Relaxed crystal structures

Y6Ir2O (P21/c), relaxed in r2SCAN:
{"group": "P2_1/c", "cell": {"a": 6.406, "b": 7.088, "c": 11.202, "beta": 123.46}, "sites": [["Y", "4e", 0.1252, 0.0385, 0.2447], ["Y", "4e", 0.2386, 0.6832, 0.0627], ["Y", "4e", 0.372, 0.172, 0.0596], ["Ir", "4e", 0.2936, 0.104, 0.7548], ["O", "2a", 0, 0, 0]]}

YMnSi (P4/nmm), relaxed in r2SCAN:
{"group": "P4/nmm", "origin": 2, "cell": {"a": 4.025, "c": 7.154}, "sites": [["Y", "2c", 0.25, 0.25, 0.3459], ["Mn", "2a", 0.75, 0.25, 0], ["Si", "2c", 0.25, 0.25, 0.78]]}

YMnSi (Pnma), relaxed in r2SCAN:
{"group": "Pnma", "cell": {"a": 6.983, "b": 4.124, "c": 7.998}, "sites": [["Y", "4c", 0.0179, 0.25, 0.6837], ["Mn", "4c", 0.1446, 0.25, 0.062], ["Si", "4c", 0.7796, 0.25, 0.1135]]}

YTcSi (P4/nmm), relaxed in r2SCAN:
{"group": "P4/nmm", "origin": 2, "cell": {"a": 3.976, "c": 7.28}, "sites": [["Y", "2c", 0.25, 0.25, 0.3431], ["Tc", "2a", 0.75, 0.25, 0], ["Si", "2c", 0.25, 0.25, 0.7902]]}

Y3FeGe3 (C2/m), relaxed in r2SCAN:
{"group": "C2/m", "cell": {"a": 10.733, "b": 4.234, "c": 13.891, "beta": 110.6}, "sites": [["Y", "4i", 0.025, 0, 0.3795], ["Y", "4i", 0.0978, 0, 0.9206], ["Y", "4i", 0.2455, 0, 0.2275], ["Fe", "4i", 0.2581, 0, 0.5913], ["Ge", "4i", 0.358, 0, 0.4536], ["Ge", "4i", 0.3744, 0, 0.9244], ["Ge", "4i", 0.4555, 0, 0.7607]]}

Y3FeAl3Si2 (P-62m), relaxed in r2SCAN:
{"group": "P-62m", "cell": {"a": 6.89, "c": 4.185}, "sites": [["Y", "3f", 0.4126, 0, 0], ["Fe", "1a", 0, 0, 0], ["Al", "3g", 0.7705, 0, 0.5], ["Si", "2d", "1/3", "2/3", 0.5]]}

Y3RuAl3Si2 (P-62m), relaxed in r2SCAN:
{"group": "P-62m", "cell": {"a": 6.894, "c": 4.247}, "sites": [["Y", "3f", 0.42, 0, 0], ["Ru", "1a", 0, 0, 0], ["Al", "3g", 0.7713, 0, 0.5], ["Si", "2d", "1/3", "2/3", 0.5]]}

Y6Co2In (Immm), relaxed in r2SCAN:
{"group": "Immm", "cell": {"a": 9.554, "b": 9.715, "c": 10.022}, "sites": [["Y", "8l", 0, 0.2869, 0.2276], ["Y", "8m", 0.2012, 0, 0.1827], ["Y", "8n", 0.2897, 0.3142, 0], ["Co", "4g", 0, 0.1148, 0], ["Co", "4i", 0, 0, 0.3922], ["In", "2b", 0, 0.5, 0.5], ["In", "2d", 0.5, 0, 0.5]]}

Y6Ir2O (C2/m), relaxed in r2SCAN:
{"group": "C2/m", "cell": {"a": 12.193, "b": 3.767, "c": 9.297, "beta": 85.8}, "sites": [["Y", "4i", 0.4259, 0, 0.2437], ["Y", "4i", 0.1336, 0, 0.0573], ["Y", "4i", 0.1435, 0, 0.419], ["Ir", "4i", 0.7532, 0, 0.2302], ["O", "2b", 0, 0.5, 0]]}
